Relaxed surfaces of Si9N7O4 (P21)

Miller indices refer to the conventional cell with roughly a = 5.2 Å, b = 4.9 Å, c = 39.6 Å, beta = 92.2°. A slab's termination, or an adsorbate's site, needn't be the most stable one. Unless it was free, the lattice is the bulk crystal's, which may come from another functional.

A (001) slab (28 N, 16 O and 36 Si atoms), relaxed in r2SCAN with the first 64 atoms held:
80
Lattice="4.8715 0 0 0 5.2468 0 0 0 51.3674" pbc="T T F"
N 4.254 0.9 11.274
Si 1.059 1.14 11.599
Si 3.501 4.696 11.827
N 1.821 4.933 12.142
O 1.3 2.301 12.712
Si 1.063 3.822 13.237
N 4.259 4.22 13.307
N 1.824 3.965 14.777
Si 3.5 4.356 14.85
O 3.743 0.621 15.398
N 4.259 3.239 15.933
Si 1.064 3.48 16.254
Si 3.5 1.795 16.497
N 1.824 2.036 16.817
O 1.305 4.653 17.353
Si 1.065 0.918 17.901
N 4.261 1.314 17.974
N 1.825 1.048 19.443
Si 3.5 1.444 19.517
O 3.741 2.954 20.067
N 4.26 0.325 20.599
Si 1.065 0.567 20.92
Si 3.5 4.129 21.165
N 1.824 4.37 21.486
O 1.305 1.741 22.018
Si 1.065 3.252 22.568
N 4.261 3.648 22.642
N 1.825 3.381 24.11
Si 3.5 3.777 24.184
O 3.741 0.041 24.734
N 4.26 2.659 25.267
Si 1.065 2.9 25.587
Si 3.5 1.215 25.832
N 1.824 1.457 26.153
O 1.305 4.074 26.685
Si 1.065 0.338 27.235
N 4.261 0.734 27.309
N 1.825 0.468 28.778
Si 3.5 0.864 28.852
O 3.741 2.375 29.399
N 4.259 4.993 29.935
Si 1.065 5.234 30.255
Si 3.5 3.549 30.498
N 1.823 3.79 30.819
O 1.307 1.161 31.354
Si 1.064 2.672 31.902
N 4.26 3.064 31.975
N 1.823 2.809 33.445
Si 3.499 3.206 33.516
O 3.735 4.727 34.041
N 4.256 2.096 34.61
Si 1.065 2.332 34.925
Si 3.495 0.642 35.153
N 1.818 0.882 35.479
O 1.326 3.502 36.028
N 4.25 0.125 36.619
Si 1.06 5.015 36.565
N 1.804 5.187 38.118
Si 3.501 0.249 38.164
O 3.755 1.76 38.684
N 4.266 4.363 39.239
Si 1.08 4.612 39.589
Si 3.484 2.91 39.794
O 1.863 3.193 39.892
Si 1.139 4.323 6.521
O 4.346 3.761 6.557
N 1.841 2.75 7.494
Si 3.475 2.852 7.482
O 1.119 0.062 7.935
Si 1.085 1.558 8.516
N 4.27 1.992 8.675
N 1.818 1.619 10.107
Si 3.483 2.01 10.216
O 3.74 3.524 10.745
Si 1.052 0.497 41.675
Si 4.318 2.181 41.831
Si 0.23 4.022 43.015
Si 2.735 1.152 43.2
Si 2.279 3.329 43.888
Si 3.727 4.893 44.763

A (001) slab (28 N, 16 O and 36 Si atoms), relaxed in r2SCAN:
80
Lattice="4.8715 0 0 0 5.2468 0 0 0 51.6872" pbc="T T F"
N 1.817 3.469 6.904
Si 3.317 3.832 7.32
O 3.89 0.069 7.449
N 4.276 2.655 8.029
Si 1.101 2.898 8.293
Si 3.51 1.214 8.583
N 1.826 1.402 8.87
O 1.257 4.001 9.52
Si 1.068 0.301 9.983
N 4.26 0.718 10.052
N 1.826 0.474 11.525
Si 3.501 0.864 11.598
O 3.748 2.376 12.14
N 4.262 4.993 12.679
Si 1.068 5.234 13.001
Si 3.503 3.548 13.241
N 1.826 3.788 13.563
O 1.309 1.159 14.102
Si 1.066 2.672 14.647
N 4.262 3.064 14.719
N 1.824 2.81 16.19
Si 3.5 3.207 16.26
O 3.737 4.728 16.787
N 4.258 2.096 17.354
Si 1.066 2.334 17.671
Si 3.496 0.643 17.898
N 1.819 0.883 18.225
O 1.327 3.503 18.774
Si 1.061 5.017 19.311
N 4.251 0.127 19.366
Si 3.501 0.251 20.91
N 1.805 5.189 20.864
O 3.755 1.761 21.432
N 4.266 4.365 21.985
Si 1.079 4.614 22.335
Si 3.484 2.912 22.542
O 1.862 3.195 22.638
Si 1.034 0.484 24.429
Si 4.319 2.191 24.579
Si 0.245 3.998 25.796
Si 2.681 1.249 25.891
Si 1.884 3.055 27.108
Si 3.469 4.763 27.258
O 4.298 2.052 29.049
Si 1.048 2.335 29.146
Si 3.515 0.633 29.352
N 1.83 0.882 29.702
O 1.319 3.486 30.255
N 4.24 0.058 30.823
Si 1.065 4.996 30.777
N 1.815 5.119 32.322
Si 3.497 0.23 32.376
O 3.762 1.744 32.913
N 4.255 4.363 33.463
Si 1.06 4.604 33.789
Si 3.502 2.913 34.017
N 1.822 3.15 34.333
O 1.301 0.519 34.901
Si 1.065 2.04 35.427
N 4.26 2.436 35.497
N 1.826 2.183 36.969
Si 3.502 2.575 37.04
O 3.745 4.088 37.585
N 4.262 1.458 38.125
Si 1.067 1.699 38.446
Si 3.503 0.013 38.686
N 1.826 0.253 39.008
O 1.312 2.871 39.547
Si 1.065 4.383 40.089
N 4.262 4.773 40.163
N 1.824 4.529 41.636
Si 3.503 4.946 41.704
O 3.693 1.246 42.167
N 4.262 3.845 42.817
Si 1.074 4.033 43.104
Si 3.537 2.349 43.394
N 1.84 2.591 43.658
O 1.455 5.177 44.238
Si 0.881 1.415 44.367
N 4.252 1.778 44.783

A (10-1) slab (56 N, 32 O and 72 Si atoms), relaxed in r2SCAN with the first 58 atoms held:
160
Lattice="4.8715 0 0 0 39.587 0 0 0 23.9573" pbc="T T F"
Si 3.501 4.889 10.044
N 4.25 6.438 10.057
Si 3.5 21.942 10.171
N 4.259 13.131 10.264
N 1.824 21.602 10.383
Si 1.065 12.79 10.476
O 3.762 32.396 10.485
N 1.824 28.32 10.567
Si 1.063 29.867 10.559
Si 2.683 39.429 10.604
Si 3.495 7.854 10.7
N 1.818 7.509 10.91
N 4.259 29.762 10.949
O 3.741 18.285 11.013
O 1.305 25.694 11.027
Si 3.5 28.213 10.95
N 1.825 14.22 11.085
Si 1.065 15.768 11.09
O 4.299 36.218 11.131
Si 1.048 36.096 11.405
O 3.755 4.239 11.504
O 1.307 11.593 11.549
Si 3.5 14.112 11.472
N 4.261 15.659 11.478
Si 3.501 31.195 11.554
Si 4.322 1.067 11.659
N 4.26 22.38 11.658
N 1.821 30.86 11.762
Si 1.065 22.039 11.871
Si 3.5 17.089 12.087
N 4.256 8.268 12.196
N 1.824 16.748 12.299
Si 1.886 38.061 12.299
Si 1.065 7.933 12.404
O 3.743 27.535 12.408
N 1.825 23.468 12.48
Si 1.065 25.016 12.485
O 1.319 34.889 12.453
Si 3.484 3.032 12.553
O 1.863 2.91 12.826
O 3.741 13.434 12.93
O 1.305 20.843 12.944
Si 3.5 23.36 12.867
N 4.261 24.908 12.873
N 1.823 9.366 13.008
Si 1.064 10.915 13.007
N 4.254 31.619 13.047
Si 1.059 31.274 13.258
Si 3.499 9.261 13.398
N 4.26 10.808 13.391
Si 0.248 39.285 13.353
O 1.326 6.732 13.472
Si 3.5 26.338 13.481
N 4.26 17.526 13.574
N 1.824 25.997 13.693
Si 1.065 17.185 13.786
N 1.814 32.689 13.901
Si 1.065 34.239 13.913
Si 1.892 37.434 6.919
N 1.887 24.027 7.006
N 4.221 8.857 7.071
O 3.749 28.093 7.132
N 1.845 16.679 7.207
Si 3.522 3.288 7.276
O 1.351 35.904 7.389
O 1.894 3.359 7.573
Si 0.825 8.592 7.628
Si 1.065 25.291 7.589
O 1.428 21.31 7.712
N 4.283 25.37 7.685
N 1.791 9.975 7.83
Si 1.009 11.512 7.845
Si 3.29 24.01 7.825
N 4.258 32.061 7.832
Si 3.243 16.238 7.89
N 4.188 11.549 8.062
O 3.628 14.596 8.054
Si 3.496 9.863 8.181
Si 3.524 26.985 8.158
Si 0.609 39.068 8.231
O 1.386 7.246 8.27
Si 0.886 31.895 8.358
Si 1.095 17.488 8.477
N 4.229 17.538 8.483
N 1.844 26.456 8.511
N 1.851 33.278 8.546
Si 1.078 34.853 8.622
Si 3.485 13.078 8.743
Si 3.407 38.138 8.748
N 4.253 3.942 8.772
N 1.822 12.552 8.913
Si 3.54 33.058 8.939
N 4.263 34.668 8.938
Si 1.067 3.528 8.985
O 3.762 23.116 9.038
N 1.793 18.977 9.088
Si 1.085 20.612 9.072
O 1.43 30.609 9.138
Si 3.48 18.885 9.508
N 4.254 20.455 9.532
N 1.8 4.945 9.718
Si 1.071 6.494 9.741
O 3.66 9.178 9.687
O 1.485 16.405 9.695
Si 3.51 36.015 9.709
N 4.247 27.217 9.773
Si 0.981 1.282 9.858
Si 1.043 26.909 9.966
N 1.852 35.629 9.971
N 4.288 3.499 13.987
Si 3.479 12.218 13.991
Si 3.417 37.846 14.099
Si 1.074 3.113 14.248
N 1.811 11.911 14.184
Si 3.507 32.634 14.216
N 4.236 34.183 14.239
O 3.92 22.723 14.263
O 1.224 29.95 14.27
N 1.818 18.672 14.426
Si 1.044 20.243 14.449
O 3.866 8.518 14.82
O 1.326 16.012 14.919
Si 3.521 18.516 14.886
N 4.228 20.15 14.869
N 1.828 4.459 15.019
Si 1.104 6.07 15.018
N 4.258 26.576 15.044
Si 3.502 35.6 14.973
Si 0.971 0.989 15.21
Si 1.049 26.05 15.214
N 1.817 35.186 15.185
Si 3.513 4.275 15.335
N 4.286 5.85 15.412
N 4.279 12.672 15.447
N 1.794 21.59 15.475
Si 3.531 21.64 15.48
Si 3.322 7.232 15.599
Si 3.044 0.06 15.726
O 3.822 31.882 15.687
Si 1.088 12.142 15.8
Si 1.06 29.265 15.776
O 1.193 24.532 15.903
N 1.752 27.579 15.895
N 1.823 7.067 16.126
Si 0.855 15.118 16.132
Si 0.808 22.89 16.067
Si 3.445 27.616 16.112
N 4.226 29.153 16.128
O 3.864 17.818 16.245
N 1.847 13.758 16.272
Si 3.261 30.536 16.329
Si 3.501 13.837 16.369
O 4.329 35.769 16.385
O 3.787 3.224 16.568
Si 1.086 35.839 16.681
O 1.313 11.034 16.825
N 4.28 22.449 16.75
N 1.786 30.27 16.886
Si 4.327 1.694 17.039
N 4.323 15.1 16.951

A (100) slab (56 N, 32 O and 72 Si atoms), relaxed in r2SCAN with the first 65 atoms held:
160
Lattice="4.8715 0 0 0 39.4753 0 0 0 24.0508" pbc="T T F"
N 1.804 4.968 10.106
Si 1.059 31.514 10.108
N 4.25 6.473 10.223
N 1.825 14.322 10.212
Si 1.065 25.209 10.171
Si 3.501 4.936 10.417
N 4.261 15.801 10.411
N 1.825 23.674 10.37
Si 1.065 34.539 10.365
Si 3.5 14.266 10.611
N 4.261 25.153 10.569
N 1.814 33.002 10.558
Si 3.495 7.961 10.673
N 4.24 34.508 10.675
Si 1.036 1.434 10.811
Si 3.5 17.298 10.825
Si 3.5 23.618 10.768
N 1.818 7.647 10.928
Si 3.496 32.964 10.917
O 1.307 11.78 11.021
Si 3.5 26.651 10.983
N 1.824 16.989 11.081
O 1.305 21.133 11.179
N 1.824 26.341 11.238
Si 3.516 36.002 11.183
O 1.3 30.455 11.318
N 1.831 35.664 11.447
Si 2.683 0.008 11.64
O 3.755 4.485 11.949
N 4.256 8.57 12.101
O 3.741 13.788 12.146
N 4.26 17.929 12.242
O 3.741 23.137 12.303
Si 1.065 8.265 12.352
N 4.259 27.279 12.4
Si 4.322 1.361 12.523
Si 1.065 17.619 12.497
O 3.762 32.496 12.453
Si 1.064 11.301 12.555
O 4.299 36.37 12.587
Si 1.065 20.652 12.713
Si 1.064 26.97 12.656
N 1.823 9.765 12.761
N 4.26 11.246 12.949
N 1.825 19.117 12.911
Si 1.063 29.999 12.861
Si 1.048 36.285 12.874
Si 3.484 3.427 13.148
N 4.261 20.595 13.111
N 1.824 28.466 13.073
Si 3.499 9.713 13.162
Si 3.5 19.06 13.31
N 4.259 29.947 13.261
O 1.863 3.342 13.436
Si 3.5 12.743 13.367
Si 3.5 22.093 13.525
Si 3.5 28.412 13.468
Si 1.886 38.351 13.5
O 1.326 7.217 13.57
N 1.823 12.433 13.623
O 1.305 16.576 13.72
Si 3.501 31.447 13.671
N 1.824 21.783 13.781
O 1.305 25.925 13.877
N 1.821 31.143 13.921
O 3.718 13.562 6.805
N 4.201 8.224 6.931
O 3.712 22.921 6.974
N 4.202 17.597 7.05
O 3.746 32.234 7.094
N 4.217 26.938 7.188
Si 3.875 0.577 7.269
Si 0.837 8.121 7.442
N 1.811 9.522 7.447
O 4.414 36.713 7.39
Si 0.836 17.464 7.555
N 1.812 18.869 7.594
Si 0.992 10.978 7.714
N 4.221 10.98 7.735
Si 0.854 26.81 7.681
N 1.834 28.211 7.716
Si 3.503 9.405 7.873
Si 0.992 20.319 7.874
N 4.22 20.331 7.902
Si 0.969 36.492 7.921
Si 3.516 12.653 8.012
Si 3.505 18.749 8.016
Si 1.013 29.658 7.994
N 4.244 29.666 8.048
O 1.815 3.092 8.212
Si 3.515 21.999 8.172
Si 3.523 28.087 8.159
Si 2.295 38.422 8.224
O 1.433 6.955 8.341
Si 3.545 31.338 8.31
Si 3.332 2.499 8.398
N 1.833 12.184 8.432
O 1.418 16.323 8.492
N 1.832 21.529 8.592
O 1.431 25.678 8.632
N 1.857 30.864 8.718
O 1.348 35.245 8.887
Si 0.384 39.451 9.102
N 4.218 3.737 9.324
O 3.64 9.05 9.475
Si 1.046 3.455 9.627
N 4.243 13.12 9.562
O 3.647 18.374 9.619
N 4.243 22.471 9.723
Si 1.034 12.852 9.833
O 3.648 27.715 9.764
Si 1.074 6.486 9.907
N 4.256 31.811 9.865
Si 1.072 15.84 10.038
Si 1.035 22.205 9.987
Si 3.638 38.034 10.04
O 1.201 35.154 14.021
Si 0.31 0.312 14.489
N 4.264 4.051 14.564
O 3.865 9.205 14.683
N 4.299 13.402 14.749
Si 1.096 3.716 14.84
O 3.873 18.585 14.848
N 4.298 22.749 14.911
O 3.874 27.935 15.005
N 4.283 32.147 15.049
Si 1.092 6.802 15.18
Si 1.111 12.925 15.172
Si 1.111 16.183 15.318
Si 1.11 22.272 15.329
N 1.804 5.213 15.366
N 1.819 14.592 15.423
Si 3.376 38.553 15.361
Si 3.46 14.615 15.469
Si 1.111 25.532 15.474
Si 1.091 31.641 15.475
N 4.271 6.654 15.597
Si 3.302 8.047 15.622
N 1.817 23.937 15.586
Si 3.46 23.967 15.625
Si 1.074 34.883 15.631
Si 3.479 5.122 15.714
N 4.288 16.058 15.736
Si 3.443 33.384 15.746
Si 3.303 17.46 15.804
N 1.8 33.299 15.794
N 4.287 25.408 15.892
Si 3.302 26.811 15.959
N 4.243 34.84 16.02
Si 3.34 36.355 16.111
Si 1.274 1.768 16.197
N 1.803 7.934 16.157
N 1.804 17.304 16.32
O 1.298 12.013 16.378
O 1.292 21.343 16.526
N 1.806 26.648 16.48
N 1.786 36.1 16.495
Si 3.828 2.582 16.6
O 1.233 30.669 16.643
O 3.711 4.178 17.06

A (100) slab (56 N, 32 O and 72 Si atoms), relaxed in r2SCAN with the first 65 atoms held:
160
Lattice="4.8715 0 0 0 39.4753 0 0 0 24.0508" pbc="T T F"
N 1.804 4.968 10.106
Si 1.059 31.514 10.108
N 4.25 6.473 10.223
N 1.825 14.322 10.212
Si 1.065 25.209 10.171
Si 3.501 4.936 10.417
N 4.261 15.801 10.411
N 1.825 23.674 10.37
Si 1.065 34.539 10.365
Si 3.5 14.266 10.611
N 4.261 25.153 10.569
N 1.814 33.002 10.558
Si 3.495 7.961 10.673
N 4.24 34.508 10.675
Si 1.036 1.434 10.811
Si 3.5 17.298 10.825
Si 3.5 23.618 10.768
N 1.818 7.647 10.928
Si 3.496 32.964 10.917
O 1.307 11.78 11.021
Si 3.5 26.651 10.983
N 1.824 16.989 11.081
O 1.305 21.133 11.179
N 1.824 26.341 11.238
Si 3.516 36.002 11.183
O 1.3 30.455 11.318
N 1.831 35.664 11.447
Si 2.683 0.008 11.64
O 3.755 4.485 11.949
N 4.256 8.57 12.101
O 3.741 13.788 12.146
N 4.26 17.929 12.242
O 3.741 23.137 12.303
Si 1.065 8.265 12.352
N 4.259 27.279 12.4
Si 4.322 1.361 12.523
Si 1.065 17.619 12.497
O 3.762 32.496 12.453
Si 1.064 11.301 12.555
O 4.299 36.37 12.587
Si 1.065 20.652 12.713
Si 1.064 26.97 12.656
N 1.823 9.765 12.761
N 4.26 11.246 12.949
N 1.825 19.117 12.911
Si 1.063 29.999 12.861
Si 1.048 36.285 12.874
Si 3.484 3.427 13.148
N 4.261 20.595 13.111
N 1.824 28.466 13.073
Si 3.499 9.713 13.162
Si 3.5 19.06 13.31
N 4.259 29.947 13.261
O 1.863 3.342 13.436
Si 3.5 12.743 13.367
Si 3.5 22.093 13.525
Si 3.5 28.412 13.468
Si 1.886 38.351 13.5
O 1.326 7.217 13.57
N 1.823 12.433 13.623
O 1.305 16.576 13.72
Si 3.501 31.447 13.671
N 1.824 21.783 13.781
O 1.305 25.925 13.877
N 1.821 31.143 13.921
O 3.716 13.562 6.805
N 4.201 8.224 6.93
N 4.202 17.597 7.05
O 3.711 22.923 6.975
O 3.745 32.235 7.095
N 4.217 26.938 7.189
Si 3.878 0.576 7.268
Si 0.837 8.121 7.442
N 1.811 9.521 7.447
O 4.417 36.704 7.388
Si 0.836 17.463 7.555
N 1.812 18.869 7.594
Si 0.992 10.977 7.714
N 4.221 10.98 7.734
Si 0.854 26.81 7.681
N 1.835 28.211 7.715
Si 3.503 9.404 7.872
Si 0.992 20.318 7.873
N 4.22 20.332 7.902
Si 0.973 36.492 7.92
Si 3.516 12.653 8.012
Si 3.505 18.749 8.015
Si 1.013 29.658 7.993
N 4.244 29.666 8.048
O 1.814 3.09 8.214
Si 3.515 21.999 8.172
Si 3.523 28.087 8.159
Si 2.291 38.427 8.222
O 1.433 6.954 8.34
Si 3.545 31.338 8.31
Si 3.332 2.498 8.398
N 1.833 12.183 8.433
O 1.418 16.323 8.492
N 1.832 21.529 8.592
O 1.432 25.679 8.632
N 1.857 30.864 8.719
O 1.352 35.244 8.889
Si 0.384 39.445 9.104
N 4.218 3.737 9.324
O 3.639 9.049 9.474
Si 1.046 3.456 9.628
N 4.243 13.12 9.562
O 3.646 18.374 9.619
N 4.243 22.471 9.723
Si 1.034 12.852 9.833
O 3.647 27.715 9.764
Si 1.074 6.487 9.907
N 4.256 31.811 9.866
Si 1.072 15.839 10.038
Si 1.035 22.205 9.986
Si 3.635 38.032 10.038
O 1.198 35.155 14.023
Si 0.361 0.365 14.512
N 4.263 4.058 14.557
O 3.865 9.204 14.682
N 4.3 13.403 14.749
Si 1.094 3.721 14.842
O 3.874 18.585 14.848
N 4.299 22.75 14.91
O 3.874 27.936 15.005
N 4.286 32.147 15.05
Si 1.088 6.805 15.181
Si 1.111 12.926 15.172
Si 3.481 38.476 15.241
Si 1.111 16.184 15.318
Si 1.11 22.272 15.329
N 1.801 5.22 15.359
N 1.82 14.593 15.423
Si 3.461 14.615 15.47
Si 1.111 25.532 15.474
Si 1.094 31.641 15.475
N 4.268 6.654 15.601
Si 3.299 8.048 15.622
N 1.818 23.938 15.586
Si 3.46 23.966 15.625
Si 1.08 34.883 15.633
Si 3.473 5.121 15.713
N 4.288 16.058 15.736
Si 3.303 17.46 15.804
N 1.805 33.301 15.796
Si 3.449 33.381 15.752
N 4.288 25.408 15.892
Si 3.302 26.811 15.959
N 4.252 34.836 16.032
Si 3.349 36.345 16.112
N 1.798 7.94 16.155
Si 1.245 1.819 16.252
N 1.804 17.305 16.319
O 1.298 12.016 16.38
Si 3.785 2.569 16.54
O 1.292 21.345 16.527
N 1.805 26.65 16.479
N 1.793 36.107 16.49
O 1.238 30.675 16.648
O 3.683 4.16 17.045

A (10-2) slab (56 N, 32 O and 72 Si atoms), relaxed in r2SCAN with the first 68 atoms held:
160
Lattice="4.8715 0 0 0 40.3859 0 0 0 23.2713" pbc="T T F"
Si 1.064 10.351 9.61
Si 1.063 29.461 9.636
N 4.266 2.823 9.679
N 1.824 16.227 9.663
N 1.831 35.3 9.741
Si 1.08 2.428 9.846
Si 3.499 8.661 9.784
N 4.26 21.895 9.757
Si 3.5 27.771 9.81
O 3.741 12.86 9.86
Si 1.065 21.53 9.923
O 3.762 31.978 9.89
N 4.26 10.196 9.977
N 4.259 29.307 10.009
Si 1.036 0.144 10.489
N 1.804 3.74 10.725
N 1.825 22.868 10.712
Si 3.5 11.533 10.769
O 1.305 20.204 10.833
Si 3.501 30.649 10.794
Si 1.06 5.293 10.892
N 1.823 11.168 10.935
Si 1.065 24.402 10.918
Si 2.683 38.938 10.918
Si 3.501 3.628 11.016
N 4.26 16.834 11.028
N 1.821 30.29 10.957
O 4.299 35.685 11.025
Si 3.5 22.71 11.082
N 4.25 5.163 11.229
O 3.735 7.82 11.156
Si 1.065 16.469 11.195
O 3.743 26.91 11.167
N 4.261 24.244 11.288
Si 1.048 35.528 11.28
Si 3.495 6.483 12.049
N 1.825 17.807 11.983
O 1.305 15.143 12.105
Si 3.5 25.583 12.076
Si 4.322 40.015 12.122
N 1.818 6.114 12.214
Si 1.065 19.341 12.19
N 1.824 25.219 12.243
O 1.319 34.196 12.164
N 4.259 11.772 12.301
N 4.254 30.877 12.33
O 3.755 2.795 12.379
Si 3.5 17.649 12.354
O 3.741 21.847 12.439
Si 1.886 37.362 12.421
Si 1.065 11.407 12.467
Si 1.059 30.507 12.494
N 4.261 19.183 12.56
Si 3.484 1.462 13.263
N 1.825 12.746 13.255
Si 3.5 20.522 13.349
N 1.814 31.828 13.315
O 1.307 10.081 13.376
O 1.3 29.17 13.388
O 1.863 1.306 13.518
Si 1.065 14.28 13.461
N 1.824 20.157 13.515
Si 1.065 33.362 13.527
N 4.256 6.7 13.587
Si 3.5 12.589 13.626
N 4.259 25.823 13.608
Si 0.248 38.439 13.625
Si 3.496 31.698 13.651
N 1.878 19.306 6.539
Si 4.248 1.106 6.695
O 1.408 16.593 7.039
N 1.855 6.862 7.178
N 4.251 12.867 7.207
N 1.87 25.877 7.205
N 4.222 32.008 7.226
Si 1.025 20.451 7.263
O 1.15 36.099 7.349
Si 3.24 19.07 7.423
N 4.221 20.604 7.375
Si 1.495 37.754 7.5
Si 0.876 12.655 7.736
Si 0.852 31.818 7.748
O 3.605 4.686 7.8
Si 3.233 6.293 7.809
O 3.619 23.666 7.792
Si 3.251 25.321 7.845
N 1.821 33.178 8.047
Si 3.478 3.02 8.139
N 1.838 13.96 8.126
Si 1.085 15.58 8.171
Si 3.486 22.042 8.237
O 1.405 11.234 8.268
O 1.399 30.423 8.32
Si 1.028 34.749 8.328
Si 0.068 39.701 8.322
O 1.881 2.553 8.374
Si 3.526 13.736 8.427
N 1.812 21.507 8.351
Si 3.507 32.87 8.458
Si 1.091 7.399 8.56
N 4.233 7.507 8.57
O 3.689 18.094 8.57
Si 1.104 26.482 8.568
N 4.24 26.566 8.583
N 4.233 34.462 8.636
N 4.274 15.319 8.656
Si 3.379 37.97 8.893
N 1.811 27.925 9.338
N 1.804 8.808 9.365
Si 3.48 16.568 9.464
O 1.475 6.135 9.595
O 1.489 25.252 9.628
Si 3.508 35.716 9.585
O 3.915 16.826 13.655
Si 1.054 6.425 13.755
Si 1.045 25.474 13.816
N 4.235 33.256 13.819
N 4.244 14.153 13.899
Si 3.452 36.821 14.07
N 1.847 7.683 14.562
N 1.839 26.738 14.614
O 1.287 5.016 14.705
N 1.812 15.491 14.689
Si 3.548 15.566 14.694
O 1.26 23.966 14.71
Si 3.511 34.528 14.745
N 4.271 1.754 14.782
Si 1.096 9.235 14.817
Si 1.095 28.314 14.834
N 4.253 20.547 14.92
N 1.818 34.151 14.903
Si 1.067 1.238 14.979
Si 3.521 7.406 15.046
O 3.844 11.748 14.985
Si 1.053 19.986 15.034
O 3.867 30.855 15.008
N 4.276 9.026 15.099
Si 3.523 26.482 15.099
N 4.275 28.114 15.125
Si 0.827 16.714 15.438
Si 3.314 10.316 15.51
O 1.19 18.387 15.493
Si 3.322 29.418 15.521
Si 3.247 38.665 15.499
Si 0.91 39.347 15.709
Si 0.815 22.956 15.834
N 1.819 2.633 15.855
Si 3.484 2.773 15.887
Si 0.829 4.086 15.879
N 1.791 21.445 15.894
N 1.811 10.133 16.029
Si 3.466 21.599 16.002
N 1.815 29.231 16.027
N 4.305 16.183 16.064
O 3.84 6.463 16.239
O 4.332 34.565 16.164
O 3.862 25.511 16.253
Si 1.087 34.55 16.492
N 4.346 3.812 16.749
N 4.312 22.765 16.706

A (10-2) slab (56 N, 32 O and 72 Si atoms), relaxed in r2SCAN with the first 68 atoms held:
160
Lattice="4.8715 0 0 0 40.3859 0 0 0 23.2713" pbc="T T F"
Si 1.064 10.351 9.61
Si 1.063 29.461 9.636
N 4.266 2.823 9.679
N 1.824 16.227 9.663
N 1.831 35.3 9.741
Si 1.08 2.428 9.846
Si 3.499 8.661 9.784
N 4.26 21.895 9.757
Si 3.5 27.771 9.81
O 3.741 12.86 9.86
Si 1.065 21.53 9.923
O 3.762 31.978 9.89
N 4.26 10.196 9.977
N 4.259 29.307 10.009
Si 1.036 0.144 10.489
N 1.804 3.74 10.725
N 1.825 22.868 10.712
Si 3.5 11.533 10.769
O 1.305 20.204 10.833
Si 3.501 30.649 10.794
Si 1.06 5.293 10.892
N 1.823 11.168 10.935
Si 1.065 24.402 10.918
Si 2.683 38.938 10.918
Si 3.501 3.628 11.016
N 4.26 16.834 11.028
N 1.821 30.29 10.957
O 4.299 35.685 11.025
Si 3.5 22.71 11.082
N 4.25 5.163 11.229
O 3.735 7.82 11.156
Si 1.065 16.469 11.195
O 3.743 26.91 11.167
N 4.261 24.244 11.288
Si 1.048 35.528 11.28
Si 3.495 6.483 12.049
N 1.825 17.807 11.983
O 1.305 15.143 12.105
Si 3.5 25.583 12.076
Si 4.322 40.015 12.122
N 1.818 6.114 12.214
Si 1.065 19.341 12.19
N 1.824 25.219 12.243
O 1.319 34.196 12.164
N 4.259 11.772 12.301
N 4.254 30.877 12.33
O 3.755 2.795 12.379
Si 3.5 17.649 12.354
O 3.741 21.847 12.439
Si 1.886 37.362 12.421
Si 1.065 11.407 12.467
Si 1.059 30.507 12.494
N 4.261 19.183 12.56
Si 3.484 1.462 13.263
N 1.825 12.746 13.255
Si 3.5 20.522 13.349
N 1.814 31.828 13.315
O 1.307 10.081 13.376
O 1.3 29.17 13.388
O 1.863 1.306 13.518
Si 1.065 14.28 13.461
N 1.824 20.157 13.515
Si 1.065 33.362 13.527
N 4.256 6.7 13.587
Si 3.5 12.589 13.626
N 4.259 25.823 13.608
Si 0.248 38.439 13.625
Si 3.496 31.698 13.651
N 1.879 19.306 6.54
Si 3.963 0.986 6.747
O 1.408 16.592 7.04
N 1.856 6.863 7.179
N 4.251 12.867 7.207
N 1.87 25.877 7.205
N 4.223 32.005 7.227
Si 1.025 20.451 7.264
O 1.166 36.075 7.337
Si 3.241 19.072 7.424
N 4.221 20.604 7.375
Si 1.507 37.736 7.428
Si 0.876 12.655 7.735
Si 0.854 31.814 7.747
O 3.609 4.687 7.798
Si 3.235 6.293 7.807
O 3.619 23.666 7.791
Si 3.251 25.321 7.844
Si 3.48 3.019 8.137
N 1.838 13.96 8.126
N 1.823 33.172 8.051
Si 1.085 15.579 8.171
Si 3.486 22.043 8.237
O 1.405 11.235 8.268
O 1.4 30.418 8.319
Si 1.031 34.742 8.329
Si 0.061 39.72 8.328
O 1.884 2.558 8.381
Si 3.527 13.736 8.427
N 1.812 21.507 8.351
Si 3.509 32.87 8.458
Si 1.092 7.399 8.56
N 4.234 7.509 8.57
O 3.689 18.094 8.569
Si 1.104 26.483 8.568
N 4.241 26.566 8.583
N 4.234 34.462 8.638
N 4.274 15.319 8.656
Si 3.377 37.979 8.882
N 1.811 27.924 9.34
N 1.804 8.809 9.366
Si 3.48 16.569 9.463
O 1.475 6.137 9.598
O 1.488 25.251 9.628
Si 3.508 35.722 9.581
O 3.916 16.826 13.655
Si 1.055 6.426 13.753
Si 1.045 25.474 13.816
N 4.236 33.255 13.82
N 4.244 14.153 13.899
Si 3.449 36.82 14.084
N 1.847 7.684 14.56
N 1.839 26.739 14.614
O 1.29 5.02 14.708
N 1.812 15.491 14.689
Si 3.548 15.566 14.694
O 1.261 23.966 14.711
Si 3.513 34.524 14.75
N 4.272 1.755 14.783
Si 1.096 9.236 14.817
Si 1.095 28.314 14.834
N 4.253 20.547 14.92
N 1.819 34.149 14.905
Si 1.068 1.238 14.98
Si 3.52 7.41 15.042
O 3.844 11.749 14.986
Si 1.053 19.986 15.034
O 3.867 30.855 15.009
N 4.276 9.028 15.099
Si 3.523 26.482 15.099
N 4.275 28.114 15.125
Si 0.826 16.714 15.438
Si 3.314 10.318 15.511
O 1.19 18.387 15.493
Si 3.322 29.418 15.52
Si 3.27 38.656 15.543
Si 0.928 39.346 15.706
Si 0.814 22.957 15.834
N 1.82 2.633 15.856
Si 3.485 2.773 15.886
Si 0.831 4.085 15.878
N 1.79 21.445 15.894
N 1.81 10.132 16.029
Si 3.466 21.599 16.001
N 1.815 29.231 16.027
N 4.305 16.182 16.064
O 3.84 6.47 16.239
O 4.333 34.56 16.169
O 3.863 25.511 16.252
Si 1.089 34.545 16.494
N 4.346 3.816 16.746
N 4.311 22.764 16.706
